Relaxed surfaces of Nd3Dy (P63/mmc)

Miller indices refer to the conventional cell with roughly a = 7.4 Å, c = 5.8 Å. A slab's termination, or an adsorbate's site, needn't be the most stable one. Unless it was free, the lattice is the bulk crystal's, which may come from another functional.

A (0001) slab (4 Dy and 12 Nd atoms, net moment 8.6 μB), relaxed in r2SCAN+rVV10:
16
Lattice="7.373 0 0 -3.6865 6.3852 0 0 0 24.3293" pbc="T T F"
Nd 1.854 1.071 7.779
Nd 5.519 1.071 7.779
Nd 3.686 4.244 7.779
Dy 0 4.257 7.865
Dy 3.686 2.128 10.622
Nd 0 2.144 10.651
Nd -1.83 5.313 10.651
Nd 1.83 5.313 10.651
Nd 1.857 1.072 13.678
Nd 5.516 1.072 13.678
Nd 3.686 4.241 13.678
Dy 0 4.257 13.708
Nd 0 2.141 16.55
Dy 3.686 2.128 16.464
Nd -1.832 5.315 16.55
Nd 1.832 5.315 16.55

A (10-10) slab (8 Dy and 24 Nd atoms), relaxed in r2SCAN+rVV10:
32
Lattice="7.373 0 0 0 11.7457 0 0 0 26.1363" pbc="T T F"
Nd 1.835 1.515 7.726
Nd 5.538 1.515 7.726
Nd 1.835 7.388 7.726
Nd 5.538 7.388 7.726
Dy 0 4.425 8.915
Nd 3.686 4.435 8.911
Dy 0 10.297 8.915
Nd 3.686 10.308 8.911
Nd 0 1.464 10.849
Dy 3.686 1.485 10.838
Nd 0 7.337 10.849
Dy 3.686 7.358 10.838
Nd 1.871 4.387 11.984
Nd 5.502 4.387 11.984
Nd 1.871 10.26 11.984
Nd 5.502 10.26 11.984
Nd 1.871 1.486 14.152
Nd 5.502 1.486 14.152
Nd 1.871 7.359 14.152
Nd 5.502 7.359 14.152
Nd 0 4.409 15.287
Dy 3.686 4.388 15.299
Nd 0 10.282 15.287
Dy 3.686 10.261 15.299
Dy 0 1.448 17.221
Nd 3.686 1.438 17.226
Dy 0 7.321 17.221
Nd 3.686 7.311 17.226
Nd 1.835 4.358 18.41
Nd 5.538 4.358 18.41
Nd 1.835 10.231 18.41
Nd 5.538 10.231 18.41

A (20-21) slab (8 Dy and 24 Nd atoms), relaxed in r2SCAN+rVV10:
32
Lattice="7.373 0 0 3.6865 13.3691 0 0 0 24.4248" pbc="T T F"
Nd 7.373 2.892 7.866
Nd 5.512 9.61 7.89
Nd 9.234 9.61 7.89
Dy 3.686 2.902 7.971
Nd 1.862 5.898 8.239
Nd 5.511 5.898 8.239
Nd 7.373 12.604 8.208
Dy 3.686 12.6 8.365
Nd 1.833 1.319 10.528
Nd 5.54 1.319 10.528
Nd 7.373 7.947 10.504
Dy 3.686 7.991 10.516
Dy 7.373 4.404 11.044
Nd 3.686 4.422 11.064
Nd 5.514 11.053 11.082
Nd 9.232 11.053 11.082
Nd 1.829 6.536 13.343
Nd 5.544 6.536 13.343
Dy 3.686 13.186 13.383
Nd 7.373 13.167 13.358
Nd 1.833 2.901 13.897
Nd 5.54 2.901 13.897
Nd 3.686 9.642 13.921
Dy 7.373 9.599 13.91
Dy 7.373 4.99 16.057
Nd 3.686 4.983 16.22
Nd 5.548 11.692 16.187
Nd 9.198 11.692 16.187
Dy 3.686 1.317 16.451
Nd 5.547 7.979 16.534
Nd 9.199 7.979 16.534
Nd 7.373 1.328 16.561

A (30-31) slab (24 Dy and 72 Nd atoms), relaxed in r2SCAN+rVV10:
96
Lattice="7.373 0 0 0 37.4798 0 0 0 26.5257" pbc="T T F"
Nd 3.686 5.703 7.824
Nd 1.834 8.795 7.839
Nd 5.539 8.795 7.839
Nd 0 24.443 7.824
Nd 1.852 27.535 7.839
Nd 5.521 27.535 7.839
Dy 0 5.794 7.948
Dy 3.686 24.534 7.948
Nd 0 2.157 8.754
Nd 3.686 20.897 8.754
Dy 3.686 2.123 8.935
Nd 1.854 17.841 8.85
Nd 5.519 17.841 8.85
Dy 0 20.862 8.935
Nd 1.832 36.58 8.85
Nd 5.541 36.58 8.85
Nd 1.837 14.224 9.701
Nd 5.536 14.224 9.701
Nd 1.849 32.964 9.701
Nd 5.524 32.964 9.701
Dy 0 11.036 9.918
Nd 3.686 11.124 9.908
Dy 3.686 29.776 9.918
Nd 0 29.864 9.908
Nd 1.859 4.538 10.727
Nd 5.514 4.538 10.727
Dy 3.686 7.702 10.681
Nd 1.828 23.278 10.727
Nd 5.545 23.278 10.727
Dy 0 26.442 10.681
Nd 0 7.671 10.775
Nd 3.686 26.411 10.775
Dy 0 16.617 11.649
Dy 3.686 35.357 11.649
Nd 3.686 16.604 11.69
Nd 0 35.343 11.69
Nd 1.842 1.018 11.801
Nd 5.531 1.018 11.801
Nd 1.845 19.758 11.801
Nd 5.528 19.758 11.801
Nd 1.882 10.058 12.74
Nd 5.491 10.058 12.74
Nd 0 13.174 12.68
Dy 3.686 13.197 12.716
Nd 1.804 28.797 12.74
Nd 5.569 28.797 12.74
Dy 0 31.937 12.716
Nd 3.686 31.914 12.68
Nd 0 3.39 13.846
Dy 3.686 3.367 13.81
Nd 1.882 6.507 13.786
Nd 5.491 6.507 13.786
Dy 0 22.107 13.81
Nd 3.686 22.13 13.846
Nd 1.804 25.247 13.786
Nd 5.569 25.247 13.786
Nd 1.842 15.546 14.724
Nd 5.531 15.546 14.724
Nd 1.845 34.286 14.724
Nd 5.528 34.286 14.724
Nd 0 18.701 14.836
Nd 3.686 37.44 14.836
Dy 3.686 18.687 14.877
Dy 0 37.427 14.877
Nd 0 8.893 15.75
Dy 3.686 8.863 15.845
Nd 1.859 12.026 15.799
Nd 5.514 12.026 15.799
Dy 0 27.602 15.845
Nd 3.686 27.633 15.75
Nd 1.828 30.766 15.799
Nd 5.545 30.766 15.799
Nd 3.686 5.44 16.617
Dy 0 5.528 16.608
Nd 0 24.18 16.617
Dy 3.686 24.268 16.608
Nd 1.837 2.34 16.825
Nd 5.536 2.34 16.825
Nd 1.849 21.08 16.825
Nd 5.524 21.08 16.825
Dy 3.686 14.442 17.591
Dy 0 33.182 17.591
Nd 1.832 17.464 17.675
Nd 5.541 17.464 17.675
Nd 1.854 36.203 17.675
Nd 5.519 36.203 17.675
Nd 0 14.407 17.772
Nd 3.686 33.147 17.772
Dy 0 10.77 18.578
Dy 3.686 29.51 18.578
Nd 1.834 7.769 18.686
Nd 5.539 7.769 18.686
Nd 3.686 10.861 18.702
Nd 1.852 26.509 18.686
Nd 5.521 26.509 18.686
Nd 0 29.601 18.702
